Relaxed point defects in CaNaGeTeSe2 (C2/m)

Each is one defect in a periodic cell, named by the atoms that it adds and removes. Nearby atoms may have rearranged, and its site needn't be the most stable one. Unless it was free, the lattice is the bulk crystal's, which may come from another functional.

One interstitial Se atom (Ca8Ge8Na8Se17Te8, charge -3, atomic moments summing to 0.6 μB), loosely relaxed in r2SCAN+rVV10:
49
Lattice="5.7415 -6.083 -7.4903 5.7415 6.083 -7.4903 8.6362 -6.083 7.9786" pbc="T T T"
Ge 11.32 0.081 -13.943
Na 10.258 -2.313 -11.252
Na 13.481 -2.32 -10.733
Te 11.679 0.004 -9.345
Se 8.178 1.957 -9.273
Se 8.2 -1.994 -9.215
Se 11.739 -4.038 -9.119
Ge 9.237 0.003 -8.278
Ca 9.285 -4.071 -7.436
Ca 5.828 1.989 -7.449
Ca 16.47 -4.046 -7.272
Ca 12.805 -2.011 -7.088
Ge 12.988 -6.083 -6.149
Se 6.851 -4.115 -5.789
Se 6.804 4.258 -5.844
Ge 9.23 0.01 -5.723
Se 14.087 -4.083 -5.471
Se 10.409 -2.354 -5.542
Te 10.548 -6.198 -5.355
Te 6.53 -0.277 -5.374
Se 9.055 2.449 -5.276
Se 11.587 1.11 -5.167
Te 17.533 -6.06 -5.088
Na 4.69 -3.719 -3.751
Na 11.507 -8.629 -3.593
Na 8.216 -2.508 -3.648
Na 11.827 -3.78 -3.501
Na 15.525 -2.498 -3.429
Te 2.329 0.041 -2.166
Te 9.562 -0.006 -1.954
Te 13.169 -6.099 -1.7
Se 13.134 -10.135 -1.595
Se 6.018 -2.026 -1.62
Se 9.685 -4.14 -1.493
Se 13.266 -2.085 -1.475
Se 9.611 -7.994 -1.295
Ge 7.152 0.029 -1.088
Ge 10.828 -6.057 -0.503
Ca 3.499 -2.029 -0.051
Ca 7.326 -3.99 0.157
Ca 10.821 -2.072 0.197
Ca 14.34 -8.236 0.34
Ge 11.028 -6.127 2.024
Se 8.433 -1.953 1.965
Se 12.047 -8.412 2.071
Se 12.054 -3.838 2.103
Te 8.322 -6.032 2.423
Na 9.714 -3.562 4.045
Ge 8.48 -6.053 6.59

Na in place of one Ge atom (Ca8Ge7Na9Se16Te8, charge +1), relaxed in r2SCAN+rVV10:
48
Lattice="5.7415 -6.083 -7.4903 5.7415 6.083 -7.4903 8.6362 -6.083 7.9786" pbc="T T T"
Na 10.477 -2.631 -11.238
Te 11.78 0.011 -9.468
Se 8.182 -1.996 -9.338
Se 8.179 1.991 -9.34
Se 11.675 -4.105 -9.029
Ge 9.295 -0.002 -8.718
Ca 12.939 -2.099 -7.276
Ca 9.278 -3.8 -7.241
Ca 16.468 -3.968 -7.046
Ge 9.481 -0.001 -6.267
Ge 12.914 -6.081 -5.97
Te 18.398 -6.08 -5.529
Se 7.002 -2.969 -5.531
Se 10.629 -1.902 -5.516
Se 10.627 1.9 -5.514
Se 7 2.986 -5.541
Te 6.956 -0.012 -5.406
Se 14.032 -4.077 -5.342
Te 10.409 -6.086 -5.188
Na 7.06 -6.105 -5.004
Na 4.727 -3.451 -3.749
Na 11.764 -8.485 -3.478
Na 11.761 -3.682 -3.48
Na 8.453 -2.257 -3.323
Na 15.4 -2.255 -3.267
Na 8.441 2.263 -3.338
Te 13.101 -6.081 -1.842
Te 9.544 0.007 -1.622
Se 9.585 -8.085 -1.467
Se 9.586 -4.083 -1.464
Se 5.938 -1.979 -1.539
Se 13.024 -10.168 -1.446
Se 13.024 -1.995 -1.446
Te 1.954 0.003 -1.296
Ge 10.71 -6.084 -0.872
Ge 7.048 0.001 -0.888
Ge 13.772 0.002 -0.41
Ca 14.24 -8.133 0.22
Ca 7.2 -3.98 0.221
Ca 14.24 -4.032 0.223
Ca 3.535 -2.285 0.246
Ca 10.728 -2.111 0.443
Ge 10.774 -6.08 1.542
Se 8.293 -2 2.149
Se 11.943 -8.037 2.169
Se 11.943 -4.123 2.17
Te 8.353 -6.085 2.369
Na 9.656 -3.826 4.219

Na in place of one Ge atom (Ca8Ge7Na9Se16Te8, charge +3), loosely relaxed in r2SCAN+rVV10:
48
Lattice="5.7415 -6.083 -7.4903 5.7415 6.083 -7.4903 8.6362 -6.083 7.9786" pbc="T T T"
Te 11.161 0.017 -13.554
Na 10.313 -2.76 -11.091
Se 8.051 -2.008 -9.293
Te 11.533 0.043 -9.335
Se 8.037 2.02 -9.281
Se 11.764 -4.087 -9.059
Ge 9.082 0.007 -8.602
Ca 9.293 -3.953 -7.443
Ca 16.335 -3.873 -7.208
Ca 12.806 -2.058 -7.209
Ge 9.236 -0.001 -6.178
Ge 13.015 -6.071 -6.037
Se 6.822 -3.983 -5.615
Se 6.851 4.036 -5.596
Se 10.359 -1.995 -5.549
Se 10.318 2.019 -5.54
Te 10.519 -6.073 -5.389
Se 14.066 -4.058 -5.379
Te 6.78 -0.026 -5.334
Na 4.584 -3.285 -3.604
Na 11.76 -8.535 -3.498
Na 8.246 -6.214 -3.496
Na 11.754 -3.617 -3.491
Na 8.247 -2.232 -3.502
Na 8.214 2.172 -3.504
Na 15.336 -2.417 -3.325
Te 2.283 0.013 -2.011
Te 13.059 -6.061 -1.744
Te 9.624 -0.002 -1.746
Se 9.465 -8.048 -1.551
Se 9.417 -4.175 -1.566
Se 6.038 -1.992 -1.561
Se 13.085 -10.163 -1.29
Se 13.106 -2.011 -1.269
Ge 7.155 0.006 -0.95
Ge 10.654 -6.091 -0.857
Ca 3.558 -2.104 0.033
Ca 10.58 -2.248 0.242
Ca 7.05 -4.009 0.318
Ca 14.272 -8.091 0.401
Ca 14.281 -4.069 0.448
Ge 10.673 -6.087 1.571
Se 11.858 -8.073 2.148
Se 11.843 -4.089 2.147
Se 8.338 -1.995 2.109
Te 8.257 -6.087 2.446
Na 9.585 -3.661 4.155
Ge 8.476 -6.078 6.691

Na in place of one Ge atom (Ca8Ge7Na9Se16Te8, charge -1), relaxed in r2SCAN+rVV10:
48
Lattice="5.7415 -6.083 -7.4903 5.7415 6.083 -7.4903 8.6362 -6.083 7.9786" pbc="T T T"
Na 10.485 -2.347 -11.358
Se 8.147 -2.016 -9.306
Te 11.646 0.004 -9.291
Se 8.146 2.014 -9.312
Se 11.667 -4.096 -9.102
Ge 9.161 0 -8.596
Ca 5.749 -2.174 -7.454
Ca 5.75 2.171 -7.455
Ca 9.223 -3.962 -7.295
Ca 16.467 -3.96 -7.262
Ca 12.884 -2.119 -7.283
Ge 9.295 0.003 -6.168
Ge 13.05 -6.082 -6.114
Te 18.187 -6.083 -5.688
Se 6.971 3.94 -5.65
Se 6.975 -3.943 -5.649
Se 10.52 -1.946 -5.565
Se 10.523 1.95 -5.564
Se 14.128 -4.075 -5.442
Te 6.842 -0.003 -5.385
Te 10.613 -6.086 -5.297
Na 7.799 -6.086 -4.117
Na 4.739 -3.737 -3.878
Na 8.161 -2.311 -3.696
Na 8.159 2.309 -3.699
Na 11.81 -8.492 -3.499
Na 11.806 -3.666 -3.503
Na 15.405 -2.288 -3.297
Te 9.527 0.002 -1.886
Te 13.162 -6.079 -1.679
Te 2.01 0.002 -1.664
Se 9.512 -8.042 -1.605
Se 9.515 -4.128 -1.603
Se 5.927 -1.989 -1.61
Se 13.117 -10.109 -1.444
Se 13.119 -2.053 -1.443
Ge 7.086 0 -1.041
Ge 10.704 -6.086 -0.92
Ge 13.866 0.002 -0.429
Ca 7.146 -3.962 0.21
Ca 3.478 -2.124 0.192
Ca 10.727 -2.122 0.225
Ge 10.761 -6.08 1.508
Se 8.392 -2.004 2.048
Se 11.866 -8.087 2.143
Se 11.867 -4.074 2.144
Te 8.318 -6.084 2.322
Na 9.662 -3.788 4.191

Na in place of one Ge atom (Ca8Ge7Na9Se16Te8, charge -3), loosely relaxed in r2SCAN+rVV10:
48
Lattice="5.7415 -6.083 -7.4903 5.7415 6.083 -7.4903 8.6362 -6.083 7.9786" pbc="T T T"
Na 11.957 -0.004 -12.368
Na 10.401 -2.616 -11.341
Te 11.741 0.002 -9.35
Se 8.203 -2.031 -9.333
Se 8.206 2.029 -9.335
Se 11.785 -4.062 -9.108
Ge 9.234 -0.001 -8.672
Ca 9.269 -4.018 -7.387
Ca 12.936 -2.11 -7.284
Ca 16.562 -4.059 -7.157
Ge 9.322 0.004 -6.235
Ge 12.963 -6.082 -6.042
Se 7.012 -3.778 -5.75
Se 7.007 3.777 -5.761
Se 10.54 -1.953 -5.607
Se 10.54 1.959 -5.607
Se 14.061 -4.054 -5.427
Te 6.877 0.001 -5.44
Te 10.521 -6.084 -5.227
Te 17.673 -6.087 -5.145
Na 4.672 -3.45 -3.848
Na 8.262 -2.376 -3.689
Na 8.251 2.374 -3.701
Na 11.887 -8.618 -3.392
Na 11.886 -3.554 -3.397
Na 15.393 -2.183 -3.199
Te 2.441 0.003 -1.964
Te 9.567 0.005 -1.847
Te 13.166 -6.08 -1.748
Se 6.046 -2.018 -1.616
Se 9.582 -8.095 -1.533
Se 9.585 -4.08 -1.531
Se 13.16 -10.198 -1.329
Se 13.158 -1.966 -1.334
Ge 7.136 0.003 -0.989
Ge 10.724 -6.089 -0.93
Ge 14.234 -0.003 0.018
Ca 3.527 -2.062 0.099
Ca 7.196 -3.97 0.207
Ca 10.818 -2.024 0.328
Ca 14.362 -8.218 0.389
Ca 14.362 -3.949 0.382
Ge 10.796 -6.081 1.495
Se 11.879 -8.083 2.129
Se 11.88 -4.08 2.124
Se 8.32 -2.026 2.063
Te 8.341 -6.083 2.304
Na 9.645 -3.902 4.286

Na in place of one Ge atom (Ca8Ge7Na9Se16Te8, charge +2, atomic moments summing to 0.6 μB), loosely relaxed in r2SCAN+rVV10:
48
Lattice="5.7415 -6.083 -7.4903 5.7415 6.083 -7.4903 8.6362 -6.083 7.9786" pbc="T T T"
Te 10.856 0.215 -13.533
Na 10.429 -2.681 -11.154
Se 8.084 -2.026 -9.297
Te 11.557 0.037 -9.305
Se 8.055 2.01 -9.268
Se 11.744 -4.096 -9.054
Ge 9.097 -0.006 -8.591
Ca 9.271 -3.988 -7.425
Ca 16.435 -3.908 -7.211
Ca 12.826 -2.083 -7.216
Ge 9.24 -0.024 -6.166
Ge 13.048 -6.069 -6.041
Se 6.755 -3.955 -5.628
Se 6.908 3.954 -5.579
Se 10.356 -2.033 -5.548
Se 10.402 1.945 -5.525
Te 10.565 -6.062 -5.351
Se 14.121 -4.064 -5.394
Te 6.792 -0.074 -5.327
Na 8.125 -6.245 -3.665
Na 4.566 -3.301 -3.589
Na 8.197 2.208 -3.582
Na 11.772 -8.507 -3.52
Na 11.782 -3.607 -3.491
Na 8.207 -2.255 -3.501
Na 15.33 -2.379 -3.298
Te 2.221 -0.013 -1.915
Te 9.61 -0.002 -1.762
Te 13.08 -6.022 -1.724
Se 9.484 -8.068 -1.561
Se 9.413 -4.186 -1.599
Se 5.996 -1.983 -1.527
Se 13.104 -10.115 -1.405
Se 13.094 -2.003 -1.256
Ge 7.147 0.006 -0.953
Ge 10.655 -6.098 -0.885
Ca 3.503 -2.132 0.147
Ca 10.588 -2.262 0.22
Ca 7.069 -4.006 0.299
Ca 14.28 -8.094 0.387
Ca 14.33 -4.011 0.53
Ge 10.687 -6.083 1.546
Se 11.866 -8.06 2.147
Se 8.363 -2.001 2.102
Se 11.838 -4.086 2.155
Te 8.269 -6.091 2.416
Na 9.625 -3.704 4.156
Ge 8.396 -6.038 6.791

Na in place of one Ge atom (Ca8Ge7Na9Se16Te8, charge -2, atomic moments summing to 0.6 μB), loosely relaxed in r2SCAN+rVV10:
48
Lattice="5.7415 -6.083 -7.4903 5.7415 6.083 -7.4903 8.6362 -6.083 7.9786" pbc="T T T"
Na 10.414 -2.245 -11.431
Se 8.144 -2.023 -9.314
Te 11.65 0.004 -9.294
Se 8.143 2.02 -9.315
Se 11.711 -4.075 -9.132
Ge 9.15 -0.001 -8.62
Ca 9.231 -4 -7.366
Ca 16.5 -3.994 -7.257
Ca 12.888 -2.123 -7.291
Ge 9.297 0.003 -6.193
Ge 13.053 -6.082 -6.118
Se 6.926 -4.017 -5.738
Se 6.925 4.016 -5.742
Se 10.494 -1.968 -5.589
Se 10.496 1.972 -5.589
Te 17.847 -6.086 -5.415
Se 14.104 -4.056 -5.448
Te 6.839 -0.001 -5.417
Te 10.616 -6.086 -5.309
Na 7.814 -6.086 -4.116
Na 4.664 -3.844 -3.947
Na 8.123 -2.349 -3.761
Na 8.123 2.351 -3.767
Na 11.883 -8.584 -3.415
Na 11.883 -3.578 -3.416
Na 15.381 -2.223 -3.233
Te 9.538 0.002 -1.911
Te 2.24 0.001 -1.838
Te 13.158 -6.081 -1.698
Se 9.515 -8.049 -1.613
Se 9.517 -4.121 -1.614
Se 5.972 -2.006 -1.64
Se 13.157 -10.188 -1.331
Se 13.158 -1.974 -1.331
Ge 7.106 0.003 -1.057
Ge 10.705 -6.086 -0.931
Ge 14.105 0.002 0.004
Ca 3.489 -2.082 0.121
Ca 7.15 -3.957 0.202
Ca 10.758 -2.088 0.229
Ca 14.351 -8.262 0.475
Ca 14.351 -3.904 0.473
Ge 10.764 -6.081 1.502
Se 8.365 -2.022 2.044
Se 11.85 -8.088 2.144
Se 11.849 -4.073 2.142
Te 8.306 -6.085 2.298
Na 9.637 -3.863 4.253

Na in place of one Te atom (Ca8Ge8Na9Se16Te7, charge +1), relaxed in r2SCAN+rVV10:
48
Lattice="5.7415 -6.083 -7.4903 5.7415 6.083 -7.4903 8.6362 -6.083 7.9786" pbc="T T T"
Ge 11.621 -0.002 -13.805
Na 10.489 -2.485 -11.205
Te 11.735 -0.005 -9.359
Se 8.154 -1.988 -9.314
Se 8.156 1.984 -9.315
Se 11.814 -4.087 -9.101
Ge 9.261 -0.003 -8.65
Ca 9.391 -3.895 -7.555
Ca 5.785 -2.091 -7.505
Ca 5.787 2.088 -7.505
Ca 13 -2.113 -7.281
Ca 16.54 -4.026 -7.152
Ge 9.364 0 -6.226
Ge 12.615 -6.085 -5.727
Se 7.116 -4.139 -5.641
Se 10.517 -1.992 -5.602
Se 10.52 1.989 -5.603
Se 7.119 4.137 -5.639
Se 14.095 -4.13 -5.476
Te 6.927 -0.003 -5.383
Te 17.826 -6.087 -4.988
Na 8.526 -6.086 -3.708
Na 4.749 -3.606 -3.719
Na 12.022 -8.723 -3.48
Na 12.02 -3.447 -3.484
Na 8.289 -2.195 -3.541
Na 8.288 2.183 -3.544
Na 15.447 -2.468 -3.44
Te 2.504 0 -2.077
Te 13.277 -6.084 -1.722
Te 9.567 -0.001 -1.702
Se 9.69 -8.053 -1.634
Se 9.693 -4.118 -1.635
Se 6.072 -2.001 -1.612
Se 13.293 -10.176 -1.336
Se 13.293 -1.993 -1.336
Ge 10.855 -6.086 -0.902
Ge 7.128 -0.003 -0.715
Ca 3.65 -2.191 -0.065
Ca 7.259 -3.977 0.204
Ca 10.799 -2.06 0.336
Ge 10.868 -6.084 1.532
Se 8.35 -1.961 2.01
Se 11.982 -8.099 2.149
Se 11.983 -4.069 2.148
Te 8.425 -6.083 2.344
Na 9.703 -3.61 4.047
Ge 8.702 -6.084 6.731

Na in place of one Te atom (Ca8Ge8Na9Se16Te7, charge +3), relaxed in r2SCAN+rVV10:
48
Lattice="5.7415 -6.083 -7.4903 5.7415 6.083 -7.4903 8.6362 -6.083 7.9786" pbc="T T T"
Ge 11.585 -0.003 -13.791
Na 10.386 -2.397 -11.257
Se 8.099 -1.956 -9.304
Te 11.673 -0.002 -9.343
Se 8.099 1.951 -9.303
Se 11.739 -3.985 -9.131
Ge 9.207 -0.003 -8.597
Ca 9.283 -3.834 -7.524
Ca 5.766 -2.058 -7.479
Ca 5.767 2.052 -7.478
Ca 12.988 -2.039 -7.277
Ca 16.631 -3.923 -7.15
Ge 13.667 -6.086 -6.412
Ge 9.36 -0.001 -6.172
Se 7.057 -4.134 -5.609
Se 10.533 -1.996 -5.575
Se 10.533 1.994 -5.576
Se 7.058 4.129 -5.608
Se 14.166 -4.034 -5.443
Te 6.943 -0.005 -5.294
Te 17.773 -6.087 -5.02
Na 4.643 -3.697 -3.769
Na 8.381 -6.084 -3.67
Na 8.288 -2.302 -3.58
Na 8.287 2.296 -3.584
Na 11.992 -8.761 -3.403
Na 11.99 -3.404 -3.404
Na 15.557 -2.353 -3.336
Te 2.53 0.002 -2.021
Te 13.238 -6.083 -1.758
Se 9.653 -8.044 -1.616
Se 9.655 -4.125 -1.616
Se 5.998 -2.101 -1.642
Te 9.484 -0.002 -1.564
Se 13.323 -10.173 -1.337
Se 13.326 -1.997 -1.337
Ge 6.873 -0.001 -1.091
Ge 10.839 -6.085 -0.889
Ca 3.542 -2.251 -0.035
Ca 7.248 -4.048 0.212
Ca 10.892 -2.164 0.34
Ge 10.856 -6.085 1.545
Se 8.427 -2.055 2.047
Se 11.997 -8.062 2.187
Se 11.997 -4.109 2.186
Te 8.411 -6.085 2.389
Na 9.812 -3.739 4.153
Ge 8.711 -6.084 6.756

Na in place of one Te atom (Ca8Ge8Na9Se16Te7, charge -1), relaxed in r2SCAN+rVV10:
48
Lattice="5.7415 -6.083 -7.4903 5.7415 6.083 -7.4903 8.6362 -6.083 7.9786" pbc="T T T"
Ge 11.572 -0.001 -13.875
Na 10.463 -2.326 -11.157
Se 11.834 -4.087 -9.206
Se 8.173 -1.913 -9.231
Te 11.723 -0.002 -9.24
Se 8.173 1.912 -9.233
Ge 9.269 0 -8.17
Ca 9.365 -3.962 -7.65
Ca 5.816 -2.068 -7.479
Ca 5.819 2.066 -7.477
Ca 16.548 -4.006 -7.244
Ca 12.915 -2.19 -7.209
Ge 12.665 -6.086 -5.795
Se 7.06 -4.163 -5.692
Se 7.067 4.166 -5.693
Se 10.565 -2.586 -5.585
Ge 9.671 -0.003 -5.619
Se 14.232 -4.182 -5.522
Te 6.875 -0.004 -5.439
Te 17.777 -6.087 -5.083
Na 8.411 -6.076 -3.674
Na 4.721 -3.763 -3.668
Na 8.313 -2.22 -3.672
Na 8.298 2.217 -3.679
Na 12.066 -8.504 -3.511
Na 12.069 -3.671 -3.514
Na 15.473 -2.563 -3.422
Te 2.457 0 -2.197
Te 9.582 0.001 -1.797
Te 13.229 -6.083 -1.688
Se 6.098 -2.001 -1.717
Se 9.643 -8.047 -1.621
Se 9.645 -4.124 -1.619
Se 13.297 -10.144 -1.39
Se 13.295 -2.026 -1.388
Ge 10.784 -6.087 -0.874
Ge 7.132 -0.002 -0.814
Ca 3.627 -2.123 -0.163
Ca 10.803 -2.079 0.246
Ca 7.175 -3.903 0.278
Ge 10.831 -6.083 1.558
Se 4.819 -3.516 1.899
Se 8.484 -1.912 1.97
Se 11.946 -8.116 2.132
Se 11.946 -4.05 2.129
Te 8.39 -6.087 2.374
Na 9.734 -3.522 4.069
Ge 8.671 -6.085 6.66

Na in place of one Se atom (Ca8Ge8Na9Se15Te8, charge +1), relaxed in r2SCAN+rVV10:
48
Lattice="5.7415 -6.083 -7.4903 5.7415 6.083 -7.4903 8.6362 -6.083 7.9786" pbc="T T T"
Na 10.377 -2.303 -11.272
Se 8.08 -2.019 -9.26
Te 11.59 0.105 -9.337
Se 11.827 -4.019 -9.212
Se 8.029 2.018 -9.229
Ge 9.112 0.016 -8.599
Ca 9.41 -4.032 -7.634
Ca 5.695 2.192 -7.408
Ca 12.898 -2.039 -7.297
Ca 16.519 -4.009 -7.18
Ge 9.297 -0.015 -6.19
Ge 13.047 -6.016 -6.139
Ge 5.987 -5.653 -6.122
Se 10.377 -2.075 -5.645
Se 10.437 1.988 -5.59
Se 6.941 4.251 -5.645
Se 14.077 -4 -5.468
Te 10.555 -6.037 -5.441
Te 6.838 -0.09 -5.384
Te 17.771 -6.03 -5.067
Na 4.43 -3.643 -3.683
Na 8.222 2.305 -3.709
Na 8.272 -2.258 -3.582
Na 11.881 -8.511 -3.479
Na 8.314 -6.294 -3.499
Na 11.857 -3.46 -3.466
Na 15.364 -2.364 -3.329
Te 2.372 -0.014 -2.108
Te 9.624 0.024 -1.874
Te 13.161 -5.95 -1.737
Se 6.03 -1.982 -1.663
Se 9.601 -8.05 -1.56
Se 9.535 -4.1 -1.568
Se 13.191 -10.142 -1.38
Se 13.224 -1.936 -1.308
Ge 7.169 0.029 -1.075
Ge 10.744 -6.049 -0.876
Ca 3.547 -2.075 0.037
Ca 7.154 -3.932 0.249
Ca 14.252 -8.059 0.326
Ca 10.778 -2.042 0.31
Ge 10.784 -6.055 1.555
Se 11.911 -8.078 2.143
Se 8.356 -1.931 2.055
Se 11.87 -4.041 2.191
Te 8.324 -6.06 2.345
Na 9.646 -3.703 4.151
Ge 8.607 -6.023 6.928

Na in place of one Se atom (Ca8Ge8Na9Se15Te8, charge +3), relaxed in r2SCAN+rVV10:
48
Lattice="5.7415 -6.083 -7.4903 5.7415 6.083 -7.4903 8.6362 -6.083 7.9786" pbc="T T T"
Ge 11.149 -0.418 -14.08
Na 10.378 -2.452 -11.162
Te 11.596 0.108 -9.371
Se 8.035 2.007 -9.269
Se 11.908 -3.991 -9.194
Se 8.087 -2.015 -9.237
Ge 9.14 0.02 -8.601
Ca 9.528 -3.951 -7.624
Ca 5.73 2.074 -7.436
Ca 12.93 -1.991 -7.253
Ca 16.475 -3.964 -7.144
Ge 9.298 0.007 -6.19
Ge 13.03 -6.006 -6.108
Se 10.409 -2.021 -5.62
Se 10.399 2.028 -5.593
Se 6.939 4.193 -5.642
Te 10.516 -6.037 -5.458
Se 14.069 -3.999 -5.421
Te 6.849 -0.109 -5.357
Te 17.616 -6.073 -4.936
Na 4.486 -3.481 -3.591
Na 8.311 2.198 -3.615
Na 11.816 -8.452 -3.542
Na 11.821 -3.5 -3.474
Na 8.355 -2.179 -3.517
Na 8.406 -6.248 -3.376
Na 15.403 -2.4 -3.365
Te 2.439 0.057 -2.141
Te 13.141 -5.908 -1.778
Te 9.681 0.028 -1.81
Se 6.065 -1.949 -1.653
Se 9.623 -8.047 -1.523
Se 9.521 -4.11 -1.545
Se 13.169 -10.04 -1.411
Se 13.239 -1.883 -1.216
Ge 7.209 0.047 -1.038
Ge 10.75 -6.039 -0.844
Ca 3.592 -2.085 -0.016
Ca 14.248 -7.937 0.295
Ca 7.13 -3.95 0.262
Ca 10.685 -2.098 0.327
Ge 10.797 -6.042 1.585
Se 8.307 -1.944 2.065
Se 11.948 -8.064 2.159
Se 11.922 -4.035 2.183
Te 8.356 -6.031 2.416
Na 9.683 -3.519 4.077
Ge 8.651 -5.878 6.565

Na in place of one Se atom (Ca8Ge8Na9Se15Te8, charge -1), relaxed in r2SCAN+rVV10:
48
Lattice="5.7415 -6.083 -7.4903 5.7415 6.083 -7.4903 8.6362 -6.083 7.9786" pbc="T T T"
Na 10.397 -2.359 -11.247
Se 8.054 -1.94 -9.339
Te 11.61 0.078 -9.32
Se 8.079 2.066 -9.234
Se 11.87 -4.082 -9.137
Ge 9.133 0.05 -8.603
Ca 9.392 -3.977 -7.763
Ca 5.722 2.161 -7.454
Ca 12.928 -2.116 -7.278
Ca 16.564 -4.047 -7.177
Ge 9.314 0.002 -6.189
Ge 6.037 -5.722 -6.089
Se 10.328 -2.078 -5.669
Se 10.431 2.017 -5.575
Se 6.87 4.125 -5.632
Te 10.134 -5.786 -5.54
Se 14.27 -3.889 -5.519
Ge 13.045 -6.084 -5.41
Te 6.844 -0.102 -5.418
Te 17.795 -6.05 -5.067
Na 11.972 -8.55 -3.553
Na 4.504 -3.598 -3.628
Na 11.884 -3.529 -3.585
Na 8.218 2.169 -3.618
Na 8.274 -6.4 -3.477
Na 8.26 -2.186 -3.476
Na 15.393 -2.381 -3.394
Te 2.381 -0.044 -2.179
Te 13.176 -5.971 -1.743
Te 9.558 -0.005 -1.72
Se 9.655 -8.088 -1.59
Se 9.573 -4.113 -1.592
Se 6.029 -1.955 -1.545
Se 13.258 -10.162 -1.379
Se 13.252 -1.971 -1.344
Ge 10.746 -6.069 -0.902
Ge 7.148 0.009 -0.55
Ca 3.552 -1.991 0.093
Ca 7.189 -3.94 0.244
Ca 14.279 -8.063 0.299
Ca 10.817 -2.07 0.317
Ge 10.798 -6.08 1.535
Se 8.572 -2.219 2.005
Se 11.991 -8.076 2.121
Se 11.958 -4.11 2.168
Te 8.33 -6.102 2.327
Na 9.687 -3.775 4.092
Ge 8.648 -6.07 6.932

Ca in place of one Ge atom (Ca9Ge7Na8Se16Te8, charge +2), relaxed in r2SCAN+rVV10:
48
Lattice="5.7415 -6.083 -7.4903 5.7415 6.083 -7.4903 8.6362 -6.083 7.9786" pbc="T T T"
Na 10.458 -2.702 -11.244
Te 11.775 0.026 -9.473
Se 8.183 -1.997 -9.359
Se 8.156 1.989 -9.321
Se 11.731 -4.105 -9.061
Ge 9.276 -0.001 -8.731
Ca 9.382 -3.767 -7.322
Ca 12.978 -2.094 -7.28
Ca 16.444 -3.94 -7.068
Ge 9.512 -0.038 -6.277
Ge 12.937 -6.067 -5.978
Se 7.002 -2.969 -5.584
Se 7.016 3.259 -5.553
Te 18.365 -6.011 -5.489
Se 10.66 -1.93 -5.518
Se 10.602 1.88 -5.499
Te 6.985 -0.301 -5.384
Se 14.032 -4.065 -5.335
Te 10.396 -6.055 -5.212
Ca 7.071 -6.154 -5.068
Na 4.638 -3.391 -3.711
Na 11.74 -8.439 -3.485
Na 11.775 -3.661 -3.448
Na 8.422 2.251 -3.397
Na 8.512 -2.295 -3.306
Na 15.39 -2.284 -3.271
Te 13.116 -6.032 -1.838
Te 9.567 0.005 -1.623
Se 12.98 -10.201 -1.49
Se 9.585 -8.066 -1.5
Se 5.98 -1.994 -1.549
Se 9.581 -4.088 -1.441
Se 13.056 -2.029 -1.376
Te 1.914 0.059 -1.123
Ge 10.723 -6.082 -0.872
Ge 7.076 -0.009 -0.899
Ge 13.719 0.009 -0.394
Ca 14.209 -8.159 0.12
Ca 3.572 -2.29 0.222
Ca 7.208 -3.984 0.256
Ca 14.276 -4.048 0.329
Ca 10.72 -2.121 0.461
Ge 10.786 -6.084 1.541
Se 11.967 -8.04 2.148
Se 11.944 -4.128 2.191
Se 8.275 -1.994 2.169
Te 8.37 -6.096 2.39
Na 9.655 -3.812 4.192

Ca in place of one Ge atom (Ca9Ge7Na8Se16Te8, charge +4), loosely relaxed in r2SCAN+rVV10:
48
Lattice="5.7415 -6.083 -7.4903 5.7415 6.083 -7.4903 8.6362 -6.083 7.9786" pbc="T T T"
Te 11.132 0.017 -13.571
Na 10.303 -2.769 -11.083
Se 8.034 -2.023 -9.298
Te 11.498 0.033 -9.273
Se 8.028 2.023 -9.287
Se 11.784 -4.083 -9.054
Ge 9.016 -0.001 -8.588
Ca 9.303 -3.958 -7.471
Ca 16.332 -3.862 -7.227
Ca 12.793 -2.07 -7.174
Ge 9.229 -0.002 -6.169
Ge 13.082 -6.078 -6.038
Se 6.863 -4.044 -5.566
Se 6.855 4.066 -5.551
Se 10.329 -2.01 -5.545
Se 10.314 2.015 -5.54
Te 10.555 -6.077 -5.432
Se 14.088 -4.056 -5.369
Te 6.773 -0.005 -5.332
Na 4.566 -3.257 -3.59
Na 11.817 -8.587 -3.505
Ca 8.224 -6.127 -3.52
Na 11.796 -3.59 -3.51
Na 8.235 -2.13 -3.501
Na 8.236 2.097 -3.496
Na 15.347 -2.412 -3.328
Te 2.295 0.003 -2.014
Te 13.074 -6.076 -1.759
Te 9.642 -0.005 -1.732
Se 9.44 -8.024 -1.604
Se 9.415 -4.178 -1.609
Se 6.043 -1.989 -1.551
Se 13.103 -10.152 -1.267
Se 13.113 -2.012 -1.26
Ge 10.682 -6.089 -0.864
Ge 7.165 0.006 -0.949
Ca 3.559 -2.118 0.023
Ca 10.589 -2.249 0.235
Ca 7.048 -3.999 0.334
Ca 14.284 -8.085 0.431
Ca 14.28 -4.08 0.444
Ge 10.668 -6.088 1.571
Se 11.849 -8.075 2.131
Se 11.843 -4.096 2.13
Se 8.367 -2.009 2.117
Te 8.257 -6.088 2.445
Na 9.604 -3.678 4.153
Ge 8.486 -6.078 6.665
